Relaxed structures from a DFT study of an adatom of O on the S face on free-standing monolayer MoSSe (Janus 2H)

They can include metastable forms and reference structures, such as a clean host or a free molecule. Learned potentials proposed many of the starting structures, and made any amorphous part.

A slab (Mo36OS36Se36, charge -2, net moment 2 μB), relaxed in r2SCAN+rVV10:
109
Lattice="19.4219 0 0 -9.7109 16.8198 0 0 0 19" pbc="T T F"
Se 0.005 1.889 7.204
Se 3.24 1.87 7.224
Se 6.476 1.87 7.225
Se 9.712 1.871 7.223
Se 12.949 1.871 7.219
Se 16.186 1.89 7.203
Se -1.616 4.68 7.222
Se 1.623 4.678 7.224
Se 4.858 4.673 7.226
Se 8.095 4.673 7.227
Se 11.331 4.674 7.225
Se 14.567 4.679 7.223
Se -3.235 7.478 7.224
Se 0.002 7.478 7.224
Se 3.239 7.475 7.225
Se 6.477 7.475 7.225
Se 9.714 7.475 7.225
Se 12.95 7.477 7.226
Se -4.852 10.278 7.224
Se -1.617 10.279 7.224
Se 1.619 10.277 7.221
Se 4.855 10.274 7.22
Se 8.095 10.278 7.221
Se 11.336 10.275 7.223
Se -6.466 13.079 7.221
Se -3.234 13.082 7.223
Se -0.001 13.082 7.22
Se 3.233 13.079 7.216
Se 6.461 13.071 7.2
Se 9.73 13.071 7.203
Se -8.072 15.879 7.204
Se -4.848 15.885 7.223
Se -1.617 15.886 7.223
Se 1.615 15.886 7.218
Se 4.84 15.879 7.2
Se 8.096 15.886 7.232
Mo 0.035 0.02 8.886
Mo 6.478 0.001 8.911
Mo 9.712 0.001 8.908
Mo 16.154 0.019 8.884
Mo -1.616 2.804 8.901
Mo 1.616 2.806 8.906
Mo 4.858 2.804 8.912
Mo 8.094 2.803 8.912
Mo 11.332 2.804 8.909
Mo 14.572 2.806 8.903
Mo -3.234 5.61 8.91
Mo 0.002 5.61 8.911
Mo 3.241 5.608 8.913
Mo 6.476 5.607 8.913
Mo 9.714 5.608 8.913
Mo 12.949 5.608 8.912
Mo -4.853 8.411 8.912
Mo -1.616 8.41 8.911
Mo 1.621 8.411 8.911
Mo 4.857 8.409 8.91
Mo 8.095 8.411 8.91
Mo 11.332 8.409 8.913
Mo -6.469 11.213 8.91
Mo -3.235 11.214 8.911
Mo 0.003 11.214 8.908
Mo 3.237 11.213 8.905
Mo 6.472 11.217 8.901
Mo 9.717 11.217 8.904
Mo -8.09 14.017 8.901
Mo -4.851 14.016 8.909
Mo -1.616 14.017 8.909
Mo 1.619 14.016 8.905
Mo 4.858 14.017 8.896
Mo 8.094 13.979 8.884
Mo -6.472 16.816 8.906
Mo 3.239 16.816 8.9
S 8.094 15.885 10.32
S 0 1.868 10.423
S 3.236 1.867 10.424
S 6.476 1.869 10.43
S 9.715 1.869 10.428
S 12.954 1.866 10.42
S 16.188 1.868 10.42
S -1.616 4.67 10.424
S 1.62 4.673 10.428
S 4.857 4.672 10.431
S 8.095 4.672 10.43
S 11.332 4.671 10.429
S 14.57 4.671 10.426
S -3.234 7.476 10.43
S 0.002 7.477 10.429
S 3.239 7.477 10.43
S 6.477 7.478 10.429
S 9.712 7.477 10.43
S 12.951 7.476 10.43
S -4.853 10.28 10.43
S -1.615 10.28 10.428
S 1.621 10.281 10.427
S 4.857 10.281 10.424
S 8.093 10.284 10.421
S 11.332 10.281 10.427
S -6.474 13.085 10.424
S -3.234 13.083 10.428
S 0.003 13.083 10.426
S 3.242 13.085 10.419
S 6.475 13.085 10.418
S 9.712 13.085 10.421
S -8.092 15.885 10.422
S -4.853 15.885 10.427
S -1.615 15.885 10.428
S 1.622 15.885 10.422
S 4.858 15.884 10.417
O 8.093 15.884 11.8

A slab (Mo36OS36Se36, charge -2), relaxed in HSE06:
109
Lattice="19.289 0 0 -9.6445 16.7047 0 0 0 19" pbc="T T F"
Se 8.049 15.779 7.055
Se -0.012 1.842 7.205
Se 16.075 1.83 7.217
Se 3.21 1.853 7.205
Se 6.427 1.853 7.204
Se 9.644 1.854 7.204
Se 12.857 1.858 7.207
Se -1.61 4.624 7.21
Se 1.598 4.634 7.208
Se 4.818 4.639 7.204
Se 8.036 4.64 7.204
Se 11.253 4.642 7.203
Se 14.474 4.637 7.204
Se -3.212 7.422 7.21
Se -0.002 7.422 7.21
Se 3.212 7.426 7.207
Se 6.428 7.426 7.204
Se 9.646 7.426 7.203
Se 12.863 7.426 7.205
Se -4.822 10.211 7.209
Se -1.606 10.208 7.21
Se 1.61 10.212 7.211
Se 4.824 10.22 7.208
Se 8.037 10.209 7.206
Se 11.253 10.216 7.204
Se -6.442 12.998 7.208
Se -3.217 12.991 7.209
Se 0.004 12.992 7.211
Se 3.232 13.004 7.213
Se 6.443 13.009 7.209
Se 9.627 13.007 7.214
Se -8.054 15.775 7.206
Se -4.83 15.772 7.206
Se -1.607 15.773 7.206
Se 1.617 15.772 7.206
Se 4.844 15.785 7.213
Mo 3.224 0.011 8.891
Mo 12.839 0.021 8.894
Mo 1.62 2.783 8.891
Mo 4.821 2.783 8.885
Mo 8.034 2.782 8.884
Mo 11.247 2.787 8.886
Mo 14.437 2.797 8.894
Mo 17.681 2.778 8.892
Mo -3.212 5.567 8.891
Mo -0.006 5.566 8.891
Mo 3.209 5.569 8.886
Mo 6.426 5.568 8.884
Mo 9.645 5.57 8.884
Mo 12.865 5.572 8.885
Mo 8.038 8.349 8.886
Mo -4.82 8.353 8.889
Mo -1.607 8.353 8.891
Mo 1.606 8.353 8.89
Mo 4.818 8.357 8.887
Mo 11.257 8.356 8.885
Mo -6.429 11.14 8.89
Mo -3.213 11.136 8.891
Mo 0 11.136 8.892
Mo 3.216 11.142 8.893
Mo 6.439 11.117 8.893
Mo 9.641 11.111 8.893
Mo -4.826 13.916 8.89
Mo -1.608 13.918 8.889
Mo 1.611 13.919 8.893
Mo 4.832 13.926 8.894
Mo 11.249 13.922 8.89
Mo 8.035 14.051 8.894
Mo 6.555 16.63 8.898
Mo -3.216 16.7 8.886
Mo 0.001 16.698 8.886
Mo 9.555 16.653 8.885
S 0 1.836 10.398
S 16.065 1.832 10.392
S 3.217 1.857 10.405
S 6.428 1.853 10.399
S 9.641 1.853 10.399
S 12.848 1.863 10.408
S -1.61 4.629 10.408
S 1.604 4.638 10.405
S 4.819 4.64 10.399
S 8.036 4.64 10.397
S 11.253 4.645 10.399
S 14.466 4.645 10.41
S -3.214 7.424 10.406
S -0.002 7.423 10.406
S 3.213 7.425 10.403
S 6.427 7.424 10.399
S 9.648 7.425 10.399
S 12.861 7.426 10.402
S -4.822 10.209 10.405
S -1.607 10.208 10.407
S 1.608 10.21 10.407
S 4.823 10.211 10.408
S 8.038 10.2 10.406
S 11.255 10.207 10.408
S -6.438 12.996 10.408
S -3.216 12.991 10.406
S 0.001 12.992 10.406
S 3.227 13.001 10.409
S 6.453 13 10.399
S 9.623 12.998 10.392
S -8.052 15.786 10.396
S -4.824 15.774 10.405
S -1.608 15.774 10.402
S 1.606 15.776 10.409
S 4.839 15.796 10.397
S 8.052 15.779 10.471
O 8.079 15.787 11.945

A slab (Mo36OS36Se36, charge -1, net moment 1 μB), relaxed in HSE06:
109
Lattice="19.289 0 0 -9.6445 16.7047 0 0 0 19" pbc="T T F"
Se 0.003 1.876 7.212
Se 3.217 1.857 7.229
Se 6.431 1.856 7.232
Se 9.644 1.856 7.232
Se 12.859 1.856 7.229
Se 16.073 1.876 7.213
Se -1.607 4.648 7.23
Se 1.61 4.647 7.23
Se 4.823 4.641 7.232
Se 8.038 4.64 7.233
Se 11.252 4.641 7.232
Se 14.465 4.647 7.231
Se -3.214 7.427 7.233
Se 0 7.427 7.234
Se 3.215 7.425 7.234
Se 6.43 7.424 7.232
Se 9.645 7.424 7.232
Se 12.861 7.425 7.233
Se -4.819 10.207 7.233
Se -1.607 10.208 7.235
Se 1.606 10.207 7.233
Se 4.818 10.204 7.229
Se 8.038 10.207 7.228
Se 11.257 10.204 7.229
Se -6.423 12.989 7.229
Se -3.212 12.991 7.232
Se -0.002 12.991 7.233
Se 3.21 12.989 7.23
Se 6.415 12.98 7.211
Se 9.661 12.98 7.211
Se -8.018 15.769 7.211
Se -4.815 15.775 7.229
Se -1.607 15.776 7.233
Se 1.602 15.775 7.229
Se 4.805 15.769 7.212
Se 8.038 15.777 7.238
Mo 0.031 0.017 8.888
Mo 6.431 0 8.912
Mo 9.644 0 8.913
Mo 16.045 0.016 8.888
Mo -1.606 2.785 8.901
Mo 1.605 2.787 8.906
Mo 4.823 2.784 8.911
Mo 8.038 2.784 8.911
Mo 11.253 2.784 8.911
Mo 14.47 2.787 8.906
Mo -3.214 5.571 8.912
Mo 0.001 5.571 8.912
Mo 3.217 5.569 8.912
Mo 6.43 5.569 8.913
Mo 9.645 5.569 8.913
Mo 12.859 5.569 8.912
Mo -4.821 8.353 8.915
Mo -1.607 8.353 8.914
Mo 1.608 8.353 8.915
Mo 4.823 8.352 8.913
Mo 8.038 8.353 8.909
Mo 11.252 8.352 8.913
Mo -6.427 11.135 8.909
Mo -3.214 11.137 8.915
Mo 0 11.136 8.915
Mo 3.214 11.134 8.91
Mo 6.425 11.138 8.905
Mo 9.65 11.138 8.905
Mo -8.037 13.92 8.902
Mo -4.819 13.92 8.911
Mo -1.607 13.92 8.912
Mo 1.606 13.92 8.911
Mo 4.824 13.92 8.902
Mo 8.038 13.885 8.885
Mo -6.427 16.699 8.903
Mo 3.214 16.699 8.904
S 8.038 15.774 10.321
S 0 1.857 10.417
S 3.213 1.852 10.418
S 6.431 1.857 10.425
S 9.645 1.857 10.425
S 12.862 1.852 10.419
S 16.076 1.857 10.416
S -1.607 4.636 10.42
S 1.61 4.64 10.423
S 4.822 4.64 10.425
S 8.038 4.639 10.425
S 11.254 4.64 10.425
S 14.466 4.641 10.423
S -3.213 7.425 10.427
S -0.001 7.425 10.427
S 3.216 7.423 10.426
S 6.433 7.426 10.425
S 9.643 7.426 10.425
S 12.859 7.423 10.426
S -4.823 10.21 10.427
S -1.607 10.208 10.428
S 1.61 10.21 10.427
S 4.822 10.21 10.423
S 8.038 10.211 10.418
S 11.254 10.21 10.423
S -6.432 12.993 10.419
S -3.213 12.994 10.427
S 0 12.994 10.427
S 3.218 12.993 10.42
S 6.432 12.993 10.417
S 9.644 12.994 10.416
S -8.034 15.777 10.416
S -4.823 15.777 10.423
S -1.607 15.775 10.426
S 1.61 15.777 10.423
S 4.821 15.777 10.417
O 8.038 15.77 11.789

A slab (Mo36OS36Se36), relaxed in rev-vdW-DF2:
109
Lattice="19.416 0 0 -9.708 16.8147 0 0 0 19" pbc="T T F"
Se 0.003 1.888 7.177
Se 3.237 1.869 7.197
Se 6.473 1.869 7.2
Se 9.707 1.869 7.2
Se 12.943 1.869 7.197
Se 16.177 1.888 7.177
Se -1.618 4.677 7.197
Se 1.62 4.677 7.198
Se 4.855 4.671 7.2
Se 8.09 4.671 7.201
Se 11.326 4.671 7.2
Se 14.56 4.677 7.198
Se -3.236 7.476 7.201
Se 0 7.476 7.201
Se 3.235 7.474 7.201
Se 6.472 7.473 7.2
Se 9.708 7.473 7.2
Se 12.945 7.474 7.201
Se -4.852 10.275 7.201
Se -1.618 10.276 7.203
Se 1.616 10.275 7.201
Se 4.85 10.271 7.198
Se 8.09 10.275 7.197
Se 11.33 10.271 7.198
Se -6.466 13.075 7.198
Se -3.234 13.077 7.201
Se -0.002 13.077 7.201
Se 3.23 13.075 7.198
Se 6.456 13.066 7.177
Se 9.724 13.066 7.177
Se -8.071 15.873 7.177
Se -4.848 15.879 7.198
Se -1.618 15.88 7.201
Se 1.612 15.879 7.198
Se 4.836 15.873 7.177
Se 8.09 15.881 7.202
Mo 0.03 0.017 8.878
Mo 6.473 0.001 8.907
Mo 9.708 0.001 8.907
Mo 16.15 0.018 8.878
Mo -1.618 2.801 8.896
Mo 1.614 2.805 8.899
Mo 4.854 2.802 8.905
Mo 8.09 2.803 8.907
Mo 11.326 2.803 8.905
Mo 14.566 2.805 8.899
Mo -3.237 5.606 8.906
Mo 0.001 5.606 8.906
Mo 3.237 5.605 8.907
Mo 6.472 5.605 8.907
Mo 9.708 5.605 8.907
Mo 12.944 5.605 8.907
Mo -4.853 8.408 8.909
Mo -1.618 8.407 8.909
Mo 1.618 8.408 8.909
Mo 4.854 8.407 8.907
Mo 8.09 8.408 8.905
Mo 11.326 8.407 8.907
Mo -6.471 11.208 8.906
Mo -3.236 11.21 8.909
Mo 0 11.21 8.909
Mo 3.235 11.208 8.906
Mo 6.468 11.212 8.899
Mo 9.713 11.212 8.899
Mo -8.091 14.013 8.896
Mo -4.852 14.013 8.906
Mo -1.618 14.012 8.909
Mo 1.616 14.013 8.906
Mo 4.855 14.013 8.896
Mo 8.09 13.978 8.878
Mo -6.471 16.81 8.899
Mo 3.236 16.81 8.899
S 8.09 15.881 10.335
S -0.001 1.866 10.431
S 3.233 1.866 10.434
S 6.471 1.869 10.441
S 9.709 1.869 10.441
S 12.948 1.866 10.434
S 16.181 1.866 10.432
S -1.618 4.666 10.435
S 1.618 4.669 10.439
S 4.854 4.67 10.441
S 8.09 4.671 10.441
S 11.326 4.67 10.441
S 14.562 4.67 10.439
S -3.236 7.472 10.443
S 0 7.472 10.443
S 3.237 7.473 10.442
S 6.473 7.474 10.441
S 9.707 7.474 10.441
S 12.944 7.473 10.442
S -4.855 10.276 10.443
S -1.618 10.276 10.443
S 1.619 10.276 10.443
S 4.855 10.277 10.439
S 8.09 10.28 10.434
S 11.325 10.277 10.439
S -6.476 13.081 10.435
S -3.237 13.079 10.443
S 0.001 13.079 10.443
S 3.24 13.081 10.435
S 6.474 13.08 10.432
S 9.707 13.08 10.431
S -8.092 15.881 10.432
S -4.855 15.881 10.439
S -1.618 15.881 10.442
S 1.619 15.881 10.439
S 4.857 15.881 10.431
O 8.09 15.881 11.823

A slab (Mo36OS36Se36, charge -2), relaxed in rev-vdW-DF2:
109
Lattice="19.416 0 0 -9.708 16.8147 0 0 0 19" pbc="T T F"
Se 8.091 15.881 7.039
Se -0.007 1.853 7.17
Se 3.233 1.866 7.173
Se 6.47 1.869 7.168
Se 9.711 1.869 7.168
Se 12.948 1.866 7.173
Se 16.188 1.854 7.17
Se -1.617 4.657 7.174
Se 1.61 4.667 7.172
Se 4.854 4.669 7.168
Se 8.091 4.671 7.169
Se 11.328 4.669 7.168
Se 14.571 4.667 7.172
Se -3.234 7.474 7.172
Se -0.001 7.474 7.172
Se 3.234 7.475 7.172
Se 6.474 7.475 7.168
Se 9.707 7.475 7.168
Se 12.947 7.475 7.172
Se -4.852 10.277 7.172
Se -1.617 10.276 7.17
Se 1.617 10.277 7.172
Se 4.853 10.285 7.172
Se 8.091 10.28 7.173
Se 11.328 10.285 7.172
Se -6.483 13.085 7.174
Se -3.236 13.077 7.172
Se 0.001 13.077 7.172
Se 3.248 13.085 7.174
Se 6.482 13.092 7.17
Se 9.7 13.092 7.17
Se -8.106 15.882 7.171
Se -4.861 15.875 7.172
Se -1.617 15.878 7.172
Se 1.626 15.875 7.172
Se 4.871 15.882 7.17
Mo 3.248 0.011 8.883
Mo 12.933 0.011 8.883
Mo 1.634 2.807 8.883
Mo 4.855 2.803 8.877
Mo 8.091 2.801 8.874
Mo 11.326 2.803 8.877
Mo 14.548 2.807 8.883
Mo 17.799 2.795 8.879
Mo -3.23 5.605 8.881
Mo -0.005 5.605 8.881
Mo 3.232 5.606 8.877
Mo 6.471 5.606 8.874
Mo 9.71 5.606 8.874
Mo 12.949 5.606 8.877
Mo -4.851 8.409 8.878
Mo -1.617 8.411 8.879
Mo 1.616 8.409 8.878
Mo 4.852 8.411 8.877
Mo 8.091 8.407 8.877
Mo 11.33 8.411 8.877
Mo -6.468 11.214 8.881
Mo -3.233 11.208 8.879
Mo -0.002 11.208 8.879
Mo 3.234 11.214 8.881
Mo 6.476 11.195 8.883
Mo 9.705 11.195 8.883
Mo -4.856 14.008 8.881
Mo -1.617 14.01 8.878
Mo 1.621 14.008 8.881
Mo 4.861 14.016 8.879
Mo 11.32 14.016 8.88
Mo 8.091 14.117 8.879
Mo -3.237 16.81 8.877
Mo 0.002 16.81 8.877
Mo 6.563 16.763 8.879
Mo 9.618 16.762 8.879
S 0.004 1.851 10.405
S 3.241 1.871 10.414
S 6.473 1.866 10.409
S 9.709 1.866 10.409
S 12.941 1.871 10.414
S 16.178 1.851 10.405
S -1.617 4.66 10.415
S 1.615 4.673 10.416
S 4.853 4.672 10.409
S 8.091 4.671 10.406
S 11.328 4.672 10.409
S 14.566 4.673 10.416
S -3.233 7.475 10.413
S -0.001 7.475 10.413
S 3.234 7.475 10.41
S 6.471 7.474 10.409
S 9.71 7.474 10.409
S 12.947 7.475 10.41
S -4.851 10.277 10.413
S -1.617 10.276 10.414
S 1.616 10.277 10.413
S 4.851 10.278 10.416
S 8.091 10.271 10.414
S 11.33 10.278 10.416
S -6.481 13.084 10.415
S -3.235 13.076 10.413
S 0 13.076 10.413
S 3.246 13.084 10.415
S 6.489 13.085 10.405
S 9.692 13.085 10.405
S -8.103 15.892 10.405
S -4.853 15.877 10.416
S -1.617 15.878 10.41
S 1.618 15.877 10.416
S 4.868 15.892 10.404
S 8.09 15.88 10.46
O 8.09 15.88 11.961
